Relaxed point defects in Ge2SnPbCs4 (I-4)

Each is one defect in a periodic cell, named by the atoms that it adds and removes. Nearby atoms may have rearranged, and its site needn't be the most stable one. Unless it was free, the lattice is the bulk crystal's, which may come from another functional.

One Pb vacancy (Cs32Ge16Pb7Sn8, charge +2), relaxed in r2SCAN+rVV10:
63
Lattice="-11.7456 0 0 0 -11.7456 0 0 0 19.2329" pbc="T T T"
Cs -10.446 -7.399 0.202
Cs -1.18 -4.308 0.246
Ge -0.681 -10.649 0.853
Ge -11.022 -1.057 0.854
Sn -6.47 -7.14 0.967
Sn -5.091 -4.575 0.973
Cs -2.683 -7.541 2.306
Cs -8.953 -4.186 2.321
Cs -8.964 -10.073 2.47
Cs -2.725 -1.645 2.486
Pb -5.15 -10.382 3.7
Pb -6.558 -1.366 3.674
Ge -11.019 -6.955 3.915
Ge -0.66 -4.772 3.937
Cs -10.519 -1.53 4.746
Cs -1.206 -10.214 4.754
Cs -7.383 -7.086 4.877
Cs -4.325 -4.668 4.856
Ge -1.058 -6.569 5.724
Ge -10.623 -5.187 5.736
Pb -7.229 -11.041 5.881
Pb -4.515 -0.728 5.905
Cs -4.218 -8.63 7.125
Cs -7.564 -3.139 7.139
Cs -10.078 -8.654 7.277
Cs -1.679 -3.147 7.285
Sn -1.297 -11.105 8.623
Sn -10.46 -0.739 8.619
Ge -7.009 -6.611 8.738
Ge -4.861 -5.198 8.736
Cs -1.582 -7.186 9.464
Cs -10.275 -4.707 9.516
Cs -7.124 -10.258 9.635
Cs -4.646 -1.53 9.642
Ge -5.209 -7.004 10.527
Ge -6.643 -4.842 10.567
Sn -11.051 -10.484 10.717
Sn -0.693 -1.348 10.738
Cs -3.137 -10.103 11.92
Cs -8.567 -1.67 11.887
Cs -3.291 -4.148 12.017
Cs -8.573 -7.677 12.099
Pb -0.521 -6.646 13.269
Ge -6.583 -10.671 13.49
Ge -5.193 -1.102 13.514
Cs -4.678 -7.454 14.246
Cs -7.071 -4.308 14.355
Cs -10.232 -10.535 14.512
Cs -1.603 -1.327 14.496
Ge -4.814 -11.056 15.311
Ge -6.993 -0.695 15.303
Pb -10.568 -6.534 15.644
Pb -1.507 -5.156 15.695
Cs -1.782 -9.151 16.777
Cs -10.05 -2.698 16.814
Cs -7.541 -8.989 16.895
Cs -4.215 -2.625 16.992
Sn -4.514 -6.528 18.018
Sn -7.107 -5.125 18.12
Ge -10.644 -11.014 18.271
Ge -1.062 -0.689 18.273
Cs -7.371 -1.206 19.138
Cs -4.361 -10.493 19.191

One Pb vacancy (Cs32Ge16Pb7Sn8, charge -2), loosely relaxed in r2SCAN+rVV10:
63
Lattice="-11.7456 0 0 0 -11.7456 0 0 0 19.2329" pbc="T T T"
Cs -10.369 -7.415 0.18
Ge -0.635 -10.681 0.948
Ge -10.998 -1.131 0.89
Sn -6.501 -7.103 1.048
Sn -5.061 -4.53 1.013
Cs -2.682 -7.545 2.27
Cs -9.007 -4.21 2.29
Cs -2.641 -1.805 2.371
Cs -8.963 -10.089 2.482
Pb -5.157 -10.468 3.641
Pb -6.61 -1.446 3.753
Ge -0.661 -4.827 3.856
Ge -11.03 -7.018 3.951
Cs -1.247 -10.239 4.739
Cs -10.546 -1.559 4.737
Cs -7.419 -7.102 4.913
Cs -4.351 -4.67 4.867
Ge -1.136 -6.586 5.675
Ge -10.696 -5.215 5.752
Pb -7.217 -11.05 5.904
Pb -4.502 -0.764 5.897
Cs -4.237 -8.651 7.161
Cs -7.773 -3.207 7.278
Cs -1.689 -3.158 7.304
Cs -10.116 -8.618 7.358
Sn -1.319 -11.013 8.577
Sn -10.533 -0.783 8.593
Ge -7.087 -6.612 8.742
Ge -4.903 -5.207 8.688
Cs -1.595 -7.115 9.446
Cs -7.192 -10.255 9.719
Cs -4.681 -1.548 9.697
Cs -10.431 -4.675 10.33
Ge -5.253 -6.994 10.503
Ge -6.656 -4.825 10.534
Sn -11.102 -10.473 10.724
Sn -0.807 -1.311 10.672
Cs -3.179 -10.008 11.902
Cs -8.69 -1.557 12.006
Cs -3.225 -4.18 12.1
Cs -8.605 -7.704 12.154
Pb -0.58 -7.332 13.153
Ge -6.558 -10.657 13.516
Ge -5.196 -1.116 13.506
Cs -4.597 -7.336 14.325
Cs -7.389 -4.358 14.28
Pb -0.3 -4.55 14.448
Cs -1.52 -0.965 14.455
Cs -10.205 -10.429 14.595
Ge -4.756 -11.054 15.285
Ge -6.945 -0.675 15.339
Pb -10.287 -6.703 15.579
Cs -1.616 -8.77 16.723
Cs -4.147 -2.765 16.74
Cs -9.897 -2.595 16.777
Cs -7.503 -8.942 16.894
Sn -4.526 -6.553 18.153
Sn -7.089 -5.116 18.156
Ge -1.002 -0.642 18.297
Ge -10.571 -11.013 18.392
Cs -1.114 -4.434 18.723
Cs -4.234 -10.465 19.016
Cs -7.273 -1.199 19.176

One Pb vacancy (Cs32Ge16Pb7Sn8, charge +1, atomic moments summing to 0.3 μB), loosely relaxed in r2SCAN+rVV10:
63
Lattice="-11.7456 0 0 0 -11.7456 0 0 0 19.2329" pbc="T T T"
Cs -10.451 -7.392 0.149
Cs -1.211 -4.349 0.157
Ge -0.671 -10.661 0.873
Ge -11.034 -1.097 0.869
Sn -6.536 -7.15 1.02
Sn -5.11 -4.581 1.023
Cs -2.709 -7.545 2.308
Cs -8.973 -4.204 2.325
Cs -8.98 -10.071 2.45
Cs -2.732 -1.669 2.458
Pb -5.155 -10.392 3.684
Pb -6.57 -1.368 3.676
Ge -11.032 -6.969 3.934
Ge -0.673 -4.787 3.94
Cs -1.207 -10.224 4.734
Cs -10.529 -1.538 4.729
Cs -7.394 -7.09 4.876
Cs -4.336 -4.67 4.87
Ge -1.081 -6.579 5.733
Ge -10.644 -5.196 5.752
Pb -7.227 -11.035 5.884
Pb -4.515 -0.733 5.897
Cs -4.217 -8.632 7.13
Cs -7.586 -3.148 7.143
Cs -10.079 -8.651 7.287
Cs -1.687 -3.146 7.285
Sn -1.293 -11.089 8.614
Sn -10.466 -0.754 8.609
Ge -7.012 -6.606 8.731
Ge -4.861 -5.193 8.728
Cs -1.594 -7.187 9.468
Cs -10.297 -4.708 9.572
Cs -4.653 -1.52 9.649
Cs -7.127 -10.255 9.654
Ge -5.218 -6.986 10.532
Ge -6.649 -4.826 10.547
Sn -11.044 -10.494 10.71
Sn -0.707 -1.341 10.72
Cs -8.595 -1.672 11.936
Cs -3.12 -10.068 11.954
Cs -3.287 -4.132 12.045
Cs -8.574 -7.673 12.094
Pb -0.473 -6.613 13.191
Ge -6.58 -10.661 13.494
Ge -5.193 -1.095 13.509
Cs -4.655 -7.419 14.314
Cs -7.085 -4.336 14.379
Cs -10.245 -10.482 14.539
Cs -1.584 -1.276 14.511
Ge -4.805 -11.053 15.311
Ge -6.989 -0.689 15.305
Pb -10.384 -6.592 15.529
Pb -1.429 -5.11 15.556
Cs -1.659 -8.989 16.791
Cs -10.086 -2.76 16.776
Cs -7.535 -8.971 16.905
Cs -4.192 -2.691 16.96
Sn -4.548 -6.559 18.121
Sn -7.128 -5.129 18.179
Ge -10.625 -11.053 18.306
Ge -1.071 -0.685 18.288
Cs -4.353 -10.485 19.134
Cs -7.373 -1.22 19.126

One Pb vacancy (Cs32Ge16Pb7Sn8, charge -1, atomic moments summing to 0.2 μB), relaxed in r2SCAN+rVV10:
63
Lattice="-11.7456 0 0 0 -11.7456 0 0 0 19.2329" pbc="T T T"
Cs -10.389 -7.42 0.186
Ge -0.642 -10.681 0.927
Ge -11.003 -1.123 0.878
Sn -6.495 -7.094 1.048
Sn -5.058 -4.528 1.005
Cs -2.687 -7.544 2.279
Cs -9.011 -4.205 2.291
Cs -2.643 -1.791 2.385
Cs -8.965 -10.096 2.483
Pb -5.16 -10.467 3.648
Pb -6.6 -1.446 3.749
Ge -11.026 -7.01 3.946
Ge -0.663 -4.824 3.862
Cs -1.239 -10.242 4.718
Cs -10.543 -1.562 4.738
Cs -7.417 -7.1 4.911
Cs -4.351 -4.674 4.869
Ge -1.13 -6.59 5.67
Ge -10.693 -5.215 5.753
Pb -7.219 -11.063 5.905
Pb -4.501 -0.768 5.896
Cs -4.247 -8.648 7.141
Cs -10.11 -8.615 7.348
Cs -7.755 -3.213 7.264
Cs -1.677 -3.176 7.301
Sn -1.31 -11.03 8.57
Sn -10.517 -0.78 8.597
Ge -7.076 -6.61 8.746
Ge -4.904 -5.205 8.711
Cs -1.608 -7.135 9.445
Cs -7.177 -10.256 9.708
Cs -4.687 -1.544 9.685
Cs -10.412 -4.675 10.252
Ge -5.254 -6.999 10.519
Ge -6.662 -4.832 10.551
Sn -11.095 -10.485 10.713
Sn -0.803 -1.302 10.666
Cs -3.187 -10.017 11.894
Cs -8.682 -1.568 12.024
Cs -3.246 -4.188 12.073
Cs -8.622 -7.695 12.154
Pb -0.639 -7.303 13.178
Ge -6.559 -10.655 13.512
Ge -5.185 -1.101 13.51
Cs -4.623 -7.37 14.321
Cs -7.313 -4.359 14.312
Pb -0.308 -4.574 14.429
Cs -1.531 -0.942 14.45
Cs -10.201 -10.425 14.601
Ge -4.77 -11.045 15.295
Ge -6.951 -0.675 15.332
Pb -10.275 -6.653 15.588
Cs -1.591 -8.792 16.733
Cs -4.15 -2.75 16.746
Cs -9.887 -2.596 16.797
Cs -7.5 -8.954 16.909
Sn -4.534 -6.555 18.148
Sn -7.092 -5.11 18.162
Ge -1.013 -0.649 18.283
Ge -10.581 -11.02 18.37
Cs -1.13 -4.415 18.783
Cs -4.235 -10.463 19.046
Cs -7.276 -1.191 19.178

One Sn vacancy (Cs32Ge16Pb8Sn7, charge +2), relaxed in r2SCAN+rVV10:
63
Lattice="-11.7456 0 0 0 -11.7456 0 0 0 19.2329" pbc="T T T"
Cs -10.477 -7.388 0.087
Cs -1.235 -4.353 0.07
Ge -0.662 -10.648 0.873
Ge -11.016 -1.082 0.898
Sn -5.144 -4.567 1.045
Sn -6.552 -7.152 1.087
Cs -2.718 -7.511 2.274
Cs -8.98 -4.197 2.309
Cs -8.95 -10.048 2.46
Cs -2.668 -1.68 2.476
Pb -5.08 -10.391 3.792
Pb -6.444 -1.343 3.765
Ge -11.029 -6.929 3.919
Ge -0.682 -4.768 3.921
Cs -1.16 -10.171 4.576
Cs -10.484 -1.528 4.653
Cs -4.359 -4.674 4.801
Cs -7.399 -7.054 4.875
Ge -1.079 -6.568 5.714
Ge -10.661 -5.152 5.744
Pb -7.189 -11.003 5.953
Pb -4.456 -0.69 6.121
Cs -4.203 -8.503 7.071
Cs -10.09 -8.579 7.222
Cs -7.566 -3.124 7.159
Cs -1.794 -3.288 7.255
Sn -1.455 -11.027 8.368
Sn -10.671 -0.689 8.46
Ge -6.998 -6.575 8.738
Ge -4.822 -5.183 8.711
Cs -1.601 -7.168 9.492
Cs -10.241 -4.645 9.506
Cs -7.086 -10.181 9.701
Cs -4.637 -1.577 9.829
Ge -5.192 -6.965 10.526
Ge -6.583 -4.792 10.539
Sn -0.639 -0.849 10.646
Cs -8.578 -1.779 11.904
Cs -3.288 -10.024 11.986
Cs -3.139 -4.232 12.112
Cs -8.536 -7.53 12.161
Pb -0.685 -7.296 13.241
Pb -11.038 -4.536 13.285
Ge -6.641 -10.706 13.486
Ge -5.211 -1.123 13.528
Cs -4.665 -7.417 14.423
Cs -7.075 -4.363 14.428
Cs -1.593 -1.273 14.527
Cs -10.255 -10.624 14.571
Ge -4.851 -11.061 15.306
Ge -7.004 -0.722 15.322
Pb -10.386 -6.619 15.488
Pb -1.364 -5.239 15.469
Cs -1.682 -9.021 16.778
Cs -10.06 -2.78 16.782
Cs -7.538 -8.999 16.931
Cs -4.21 -2.739 16.939
Sn -4.582 -6.586 18.194
Sn -7.156 -5.166 18.21
Ge -10.612 -11.058 18.317
Ge -1.047 -0.692 18.306
Cs -7.371 -1.244 19.139
Cs -4.334 -10.499 19.164

One Sn vacancy (Cs32Ge16Pb8Sn7, charge -2), relaxed in r2SCAN+rVV10:
63
Lattice="-11.7456 0 0 0 -11.7456 0 0 0 19.2329" pbc="T T T"
Cs -10.491 -7.416 0.123
Cs -1.249 -4.369 0.105
Ge -0.71 -10.674 0.867
Ge -11.085 -1.119 0.866
Sn -6.605 -7.164 1.041
Sn -5.151 -4.602 1.06
Cs -2.746 -7.58 2.364
Cs -8.986 -4.168 2.375
Cs -9.004 -10.091 2.48
Cs -2.759 -1.704 2.475
Pb -5.104 -10.418 3.678
Pb -6.651 -1.351 3.677
Ge -11.053 -6.998 3.888
Ge -0.667 -4.783 3.859
Cs -1.202 -10.234 4.811
Cs -10.534 -1.525 4.826
Cs -7.37 -7.078 4.922
Cs -4.319 -4.611 4.948
Ge -1.093 -6.538 5.689
Ge -10.644 -5.195 5.68
Pb -7.172 -10.993 5.897
Pb -4.461 -0.721 5.937
Cs -4.113 -8.684 7.211
Cs -7.577 -2.999 7.23
Cs -10.082 -8.653 7.329
Cs -1.637 -2.998 7.355
Sn -1.299 -10.992 8.573
Sn -10.439 -0.628 8.641
Ge -7.016 -6.583 8.735
Ge -4.83 -5.198 8.681
Cs -10.316 -4.476 9.415
Cs -1.553 -6.972 9.475
Cs -7.032 -10.31 9.672
Cs -4.418 -1.549 9.716
Ge -5.191 -6.964 10.514
Ge -6.578 -4.779 10.517
Sn -0.605 -1.056 10.852
Cs -3.136 -10.072 11.891
Cs -8.621 -1.718 11.86
Cs -8.623 -7.56 12.011
Cs -3.158 -4.199 12.102
Pb -0.684 -7.297 13.294
Pb -11.048 -4.535 13.278
Ge -6.63 -10.648 13.535
Ge -5.23 -1.069 13.514
Cs -4.646 -7.421 14.321
Cs -7.083 -4.322 14.306
Cs -10.295 -10.626 14.408
Cs -1.596 -1.29 14.484
Ge -4.83 -11.051 15.327
Ge -7.012 -0.695 15.334
Pb -10.36 -6.643 15.502
Pb -1.339 -5.206 15.499
Cs -10.067 -2.773 16.747
Cs -1.69 -9.023 16.753
Cs -7.587 -9 16.879
Cs -4.211 -2.759 16.89
Sn -4.59 -6.61 18.178
Sn -7.149 -5.141 18.178
Ge -10.666 -11.084 18.292
Ge -1.121 -0.698 18.283
Cs -4.371 -10.497 19.132
Cs -7.418 -1.256 19.148

One Sn vacancy (Cs32Ge16Pb8Sn7, charge +1, atomic moments summing to 0.3 μB), relaxed in r2SCAN+rVV10:
63
Lattice="-11.7456 0 0 0 -11.7456 0 0 0 19.2329" pbc="T T T"
Cs -10.486 -7.399 0.101
Cs -1.235 -4.364 0.082
Ge -0.665 -10.663 0.884
Ge -11.019 -1.096 0.88
Sn -6.575 -7.16 1.056
Sn -5.145 -4.586 1.051
Cs -2.723 -7.541 2.312
Cs -8.982 -4.195 2.311
Cs -8.963 -10.061 2.45
Cs -2.7 -1.681 2.462
Pb -5.103 -10.383 3.717
Pb -6.505 -1.357 3.732
Ge -11.036 -6.942 3.913
Ge -0.682 -4.769 3.908
Cs -1.164 -10.199 4.711
Cs -10.495 -1.527 4.703
Cs -4.335 -4.649 4.849
Cs -7.372 -7.044 4.86
Ge -1.079 -6.55 5.714
Ge -10.649 -5.157 5.718
Pb -7.2 -10.995 5.899
Pb -4.465 -0.681 5.988
Cs -4.183 -8.577 7.115
Cs -10.048 -8.547 7.229
Cs -7.566 -3.089 7.17
Cs -1.708 -3.18 7.274
Sn -10.501 -0.586 8.6
Sn -1.202 -10.961 8.705
Ge -7.007 -6.573 8.721
Ge -4.828 -5.189 8.693
Cs -1.594 -7.067 9.487
Cs -10.271 -4.556 9.483
Cs -7.118 -10.222 9.667
Cs -4.618 -1.555 9.759
Ge -5.201 -6.969 10.511
Ge -6.586 -4.787 10.52
Sn -0.757 -1.253 10.683
Cs -8.61 -1.741 11.908
Cs -3.238 -10.067 11.977
Cs -8.579 -7.529 12.094
Cs -3.157 -4.22 12.095
Pb -0.69 -7.294 13.259
Pb -11.037 -4.544 13.29
Ge -6.65 -10.68 13.494
Ge -5.241 -1.108 13.516
Cs -4.676 -7.41 14.391
Cs -7.08 -4.354 14.377
Cs -10.281 -10.609 14.519
Cs -1.61 -1.278 14.526
Ge -4.859 -11.059 15.306
Ge -7.024 -0.705 15.319
Pb -10.383 -6.626 15.502
Pb -1.362 -5.223 15.479
Cs -1.685 -9.015 16.779
Cs -10.058 -2.772 16.771
Cs -7.559 -9.002 16.922
Cs -4.223 -2.754 16.92
Sn -4.577 -6.6 18.192
Sn -7.144 -5.158 18.186
Ge -10.632 -11.063 18.304
Ge -1.07 -0.699 18.312
Cs -4.337 -10.506 19.139
Cs -7.375 -1.244 19.136

One Sn vacancy (Cs32Ge16Pb8Sn7, charge -1, atomic moments summing to 0.3 μB), relaxed in r2SCAN+rVV10:
63
Lattice="-11.7456 0 0 0 -11.7456 0 0 0 19.2329" pbc="T T T"
Cs -10.501 -7.415 0.096
Cs -1.251 -4.371 0.097
Ge -0.7 -10.674 0.881
Ge -11.057 -1.109 0.882
Sn -6.605 -7.167 1.041
Sn -5.154 -4.605 1.057
Cs -2.737 -7.563 2.339
Cs -9.009 -4.176 2.343
Cs -9.01 -10.076 2.469
Cs -2.739 -1.693 2.469
Pb -5.13 -10.381 3.681
Pb -6.591 -1.354 3.696
Ge -11.047 -6.97 3.893
Ge -0.682 -4.773 3.877
Cs -1.204 -10.213 4.803
Cs -10.537 -1.518 4.814
Cs -7.38 -7.055 4.905
Cs -4.308 -4.62 4.937
Ge -1.091 -6.538 5.691
Ge -10.651 -5.177 5.69
Pb -7.211 -10.989 5.876
Pb -4.497 -0.7 5.912
Cs -4.135 -8.645 7.193
Cs -7.572 -3.04 7.215
Cs -10.069 -8.601 7.298
Cs -1.63 -3.001 7.318
Sn -1.202 -10.963 8.679
Ge -7 -6.585 8.72
Ge -4.83 -5.189 8.687
Sn -10.421 -0.568 8.708
Cs -10.298 -4.462 9.446
Cs -1.556 -6.958 9.487
Cs -7.036 -10.294 9.672
Cs -4.452 -1.55 9.728
Ge -5.185 -6.967 10.508
Ge -6.584 -4.791 10.515
Sn -0.665 -1.242 10.818
Cs -3.116 -10.096 11.932
Cs -8.605 -1.718 11.886
Cs -8.622 -7.558 12
Cs -3.159 -4.196 12.109
Pb -0.689 -7.301 13.284
Pb -11.052 -4.548 13.278
Ge -6.622 -10.662 13.518
Ge -5.224 -1.086 13.525
Cs -4.653 -7.425 14.32
Cs -7.089 -4.343 14.32
Cs -10.296 -10.636 14.371
Cs -1.602 -1.289 14.527
Ge -4.837 -11.054 15.327
Ge -7.015 -0.697 15.328
Pb -10.361 -6.644 15.497
Pb -1.339 -5.227 15.5
Cs -1.691 -9.031 16.749
Cs -10.07 -2.77 16.738
Cs -7.594 -9.017 16.879
Cs -4.224 -2.767 16.895
Sn -4.602 -6.61 18.179
Sn -7.16 -5.148 18.183
Ge -10.67 -11.084 18.291
Ge -1.11 -0.714 18.316
Cs -4.362 -10.505 19.122
Cs -7.413 -1.253 19.122

One Ge vacancy (Cs32Ge15Pb8Sn8, charge -2), relaxed in r2SCAN+rVV10:
63
Lattice="-11.7456 0 0 0 -11.7456 0 0 0 19.2329" pbc="T T T"
Cs -1.248 -4.472 0.086
Ge -0.853 -10.52 0.842
Sn -5.156 -4.56 1.029
Sn -6.595 -7.16 1.06
Cs -2.746 -7.609 2.321
Cs -8.927 -4.231 2.331
Cs -2.724 -1.688 2.418
Cs -9.033 -9.993 2.496
Pb -5.173 -10.395 3.706
Pb -6.633 -1.358 3.699
Ge -11.034 -6.909 3.9
Ge -0.653 -4.71 3.918
Cs -1.27 -10.16 4.804
Cs -4.318 -4.651 4.818
Cs -10.555 -1.474 4.761
Cs -7.387 -7.077 4.92
Ge -1.088 -6.507 5.697
Ge -10.632 -5.151 5.736
Pb -7.266 -11.006 5.912
Pb -4.534 -0.716 5.929
Cs -4.19 -8.63 7.159
Cs -7.559 -3.114 7.175
Cs -10.078 -8.628 7.288
Cs -1.716 -3.11 7.308
Sn -1.302 -11.014 8.593
Sn -10.483 -0.724 8.597
Ge -6.973 -6.57 8.723
Ge -4.779 -5.194 8.681
Cs -1.521 -7.105 9.474
Cs -10.223 -4.632 9.542
Cs -7.161 -10.221 9.715
Cs -4.618 -1.511 9.739
Ge -5.17 -6.95 10.521
Ge -6.552 -4.765 10.506
Sn -11.025 -10.453 10.709
Sn -0.735 -1.289 10.699
Cs -3.145 -10.033 11.94
Cs -8.61 -1.679 11.946
Cs -8.608 -7.567 12.082
Cs -3.116 -4.161 12.102
Pb -0.69 -7.213 13.239
Pb -11.026 -4.454 13.297
Ge -6.588 -10.649 13.493
Ge -5.169 -1.078 13.489
Cs -7.049 -4.339 14.316
Cs -4.639 -7.41 14.409
Cs -1.522 -1.15 14.531
Cs -10.206 -10.53 14.582
Ge -4.774 -11.046 15.302
Ge -6.947 -0.695 15.297
Pb -10.353 -6.614 15.45
Pb -1.347 -5.197 15.506
Cs -1.734 -9.05 16.693
Cs -10.064 -2.759 16.754
Cs -7.519 -9.041 16.932
Cs -4.101 -2.74 16.905
Sn -4.583 -6.601 18.191
Sn -7.174 -5.155 18.174
Ge -1.191 -0.656 18.312
Ge -10.686 -11.393 18.66
Cs -4.291 -10.484 19.086
Cs -7.289 -1.243 19.08
Cs -10.496 -7.58 19.196

One Ge vacancy (Cs32Ge15Pb8Sn8, charge -1, atomic moments summing to 0.3 μB), relaxed in r2SCAN+rVV10:
63
Lattice="-11.7456 0 0 0 -11.7456 0 0 0 19.2329" pbc="T T T"
Cs -1.248 -4.457 0.079
Ge -0.845 -10.536 0.862
Sn -5.16 -4.568 1.03
Sn -6.591 -7.149 1.055
Cs -2.74 -7.583 2.324
Cs -8.938 -4.234 2.336
Cs -2.743 -1.681 2.417
Cs -9.032 -10.01 2.493
Pb -5.172 -10.384 3.709
Pb -6.625 -1.352 3.689
Ge -11.035 -6.914 3.908
Ge -0.651 -4.717 3.912
Cs -1.268 -10.147 4.783
Cs -4.322 -4.654 4.823
Cs -10.558 -1.481 4.757
Cs -7.378 -7.076 4.921
Ge -1.088 -6.506 5.698
Ge -10.632 -5.151 5.735
Pb -7.261 -11.015 5.911
Pb -4.545 -0.729 5.912
Cs -4.2 -8.627 7.157
Cs -7.558 -3.119 7.165
Cs -10.082 -8.61 7.293
Cs -1.706 -3.115 7.306
Sn -1.291 -11.011 8.589
Sn -10.474 -0.722 8.589
Ge -6.972 -6.569 8.721
Ge -4.788 -5.189 8.686
Cs -1.53 -7.108 9.487
Cs -10.22 -4.623 9.523
Cs -7.14 -10.222 9.709
Cs -4.626 -1.516 9.74
Ge -5.172 -6.953 10.518
Ge -6.559 -4.772 10.51
Sn -11.029 -10.459 10.7
Sn -0.732 -1.281 10.689
Cs -3.145 -10.043 11.935
Cs -8.605 -1.677 11.936
Cs -8.603 -7.564 12.083
Cs -3.119 -4.181 12.088
Pb -0.7 -7.232 13.264
Pb -11.034 -4.476 13.289
Ge -6.583 -10.651 13.498
Ge -5.17 -1.079 13.495
Cs -7.053 -4.337 14.333
Cs -4.643 -7.41 14.377
Cs -1.533 -1.17 14.524
Cs -10.212 -10.548 14.585
Ge -4.779 -11.047 15.302
Ge -6.952 -0.694 15.302
Pb -10.357 -6.603 15.46
Pb -1.339 -5.177 15.498
Cs -1.706 -9.061 16.691
Cs -10.053 -2.76 16.744
Cs -7.521 -9.036 16.936
Cs -4.14 -2.733 16.906
Sn -4.588 -6.595 18.188
Sn -7.182 -5.151 18.174
Ge -1.134 -0.68 18.359
Ge -10.659 -11.377 18.673
Cs -4.301 -10.455 19.126
Cs -7.298 -1.233 19.069
Cs -10.505 -7.565 19.204

One interstitial Pb atom (Cs32Ge16Pb9Sn8, charge +2), loosely relaxed in r2SCAN+rVV10:
65
Lattice="-11.7456 0 0 0 -11.7456 0 0 0 19.2329" pbc="T T T"
Cs -10.456 -7.334 0.013
Ge -10.969 -1.032 0.849
Ge -0.671 -10.637 0.866
Sn -6.477 -7.169 1.236
Sn -5.218 -4.472 1.269
Cs -2.473 -7.464 2.201
Cs -9.235 -4.219 2.177
Cs -9.189 -9.875 2.418
Cs -2.444 -1.797 2.404
Pb -5.81 -11.692 2.672
Ge -10.974 -6.903 3.996
Ge -0.694 -4.778 3.986
Pb -6.546 -2.337 4.086
Pb -5.069 -9.402 4.24
Cs -1.127 -10.131 4.747
Cs -10.523 -1.53 4.711
Cs -7.535 -6.638 5.007
Cs -4.131 -5.065 5.062
Pb -4.408 -0.595 5.55
Pb -7.251 -11.155 5.556
Ge -1 -6.569 5.8
Ge -10.641 -5.082 5.773
Cs -9.983 -8.564 7.32
Cs -1.661 -3.072 7.31
Cs -7.605 -3.148 7.505
Cs -4.044 -8.496 7.575
Sn -1.248 -10.981 8.547
Sn -10.414 -0.649 8.526
Ge -6.913 -6.521 8.819
Ge -4.748 -5.115 8.831
Cs -10.234 -4.592 9.627
Cs -1.422 -7.029 9.665
Cs -4.553 -1.464 9.745
Cs -7.103 -10.179 9.758
Ge -6.54 -4.727 10.628
Sn -0.639 -1.249 10.641
Sn -11.011 -10.41 10.653
Ge -5.151 -6.889 10.651
Cs -3.077 -10.016 11.976
Cs -8.585 -1.645 11.963
Cs -8.589 -7.517 12.151
Cs -3.087 -4.127 12.155
Pb -0.655 -7.202 13.349
Pb -11.006 -4.473 13.327
Ge -6.528 -10.606 13.498
Ge -5.134 -1.046 13.491
Cs -4.605 -7.353 14.437
Cs -7.054 -4.316 14.425
Cs -10.164 -10.499 14.481
Cs -1.492 -1.164 14.471
Ge -4.745 -11.017 15.297
Ge -6.925 -0.653 15.284
Pb -10.336 -6.529 15.538
Pb -1.325 -5.116 15.522
Cs -1.585 -8.94 16.719
Cs -10.07 -2.715 16.694
Cs -7.483 -8.965 16.935
Cs -4.177 -2.684 16.931
Ge -10.619 -10.992 18.285
Ge -1.028 -0.66 18.283
Sn -4.538 -6.467 18.358
Sn -7.136 -5.15 18.351
Cs -4.194 -10.37 18.873
Cs -7.437 -1.258 18.883
Cs -1.211 -4.328 19.222

One interstitial Pb atom (Cs32Ge16Pb9Sn8, charge -2), loosely relaxed in r2SCAN+rVV10:
65
Lattice="-11.7456 0 0 0 -11.7456 0 0 0 19.2329" pbc="T T T"
Cs -10.219 -7.317 0.141
Cs -1.152 -4.296 0.06
Pb -5.722 -8.952 0.62
Ge -0.712 -10.631 0.85
Sn -4.963 -4.1 0.912
Ge -10.929 -0.956 0.946
Sn -6.778 -6.383 1.48
Cs -2.674 -7.454 2.22
Cs -9.103 -3.862 2.424
Cs -8.902 -9.923 2.531
Cs -2.469 -1.672 2.691
Pb -4.968 -10.353 3.636
Pb -6.437 -1.304 3.68
Ge -10.999 -6.898 3.967
Ge -0.66 -4.741 3.992
Cs -1.191 -10.118 4.647
Cs -4.378 -4.67 4.759
Cs -10.446 -1.385 4.872
Cs -7.387 -7.113 5.042
Ge -1.054 -6.532 5.781
Ge -10.614 -5.139 5.791
Pb -7.085 -10.954 5.878
Pb -4.462 -0.807 6.039
Cs -4.118 -8.662 7.13
Cs -7.491 -3.126 7.152
Cs -10.065 -8.678 7.296
Cs -1.732 -3.173 7.315
Sn -1.246 -11.073 8.542
Sn -10.436 -0.787 8.65
Ge -4.826 -5.277 8.722
Ge -7.004 -6.656 8.789
Cs -10.207 -4.671 9.515
Cs -1.51 -7.165 9.553
Cs -7.135 -10.319 9.685
Cs -4.645 -1.628 9.743
Ge -5.181 -7.053 10.55
Ge -6.565 -4.866 10.579
Sn -11.043 -10.52 10.73
Sn -0.757 -1.332 10.668
Cs -3.153 -10.134 11.897
Cs -8.658 -1.766 11.982
Cs -8.649 -7.665 12.113
Cs -3.133 -4.266 12.081
Pb -11.061 -4.614 13.293
Ge -6.551 -10.725 13.424
Pb -0.753 -7.35 13.387
Ge -5.222 -1.196 13.404
Cs -4.647 -7.516 14.365
Cs -7.153 -4.473 14.4
Cs -1.526 -1.245 14.471
Cs -10.266 -10.549 14.63
Ge -4.776 -11.179 15.225
Ge -6.973 -0.753 15.236
Pb -1.411 -5.2 15.519
Pb -10.454 -6.63 15.58
Cs -4.238 -3 16.561
Cs -7.513 -8.934 16.717
Cs -9.999 -2.702 16.723
Cs -2.002 -8.94 17.107
Sn -4.755 -6.415 18.197
Ge -0.818 -0.672 18.231
Sn -7.19 -4.713 18.297
Ge -10.529 -10.887 18.399
Cs -4.077 -0.073 18.955
Cs -7.515 -0.934 19.144
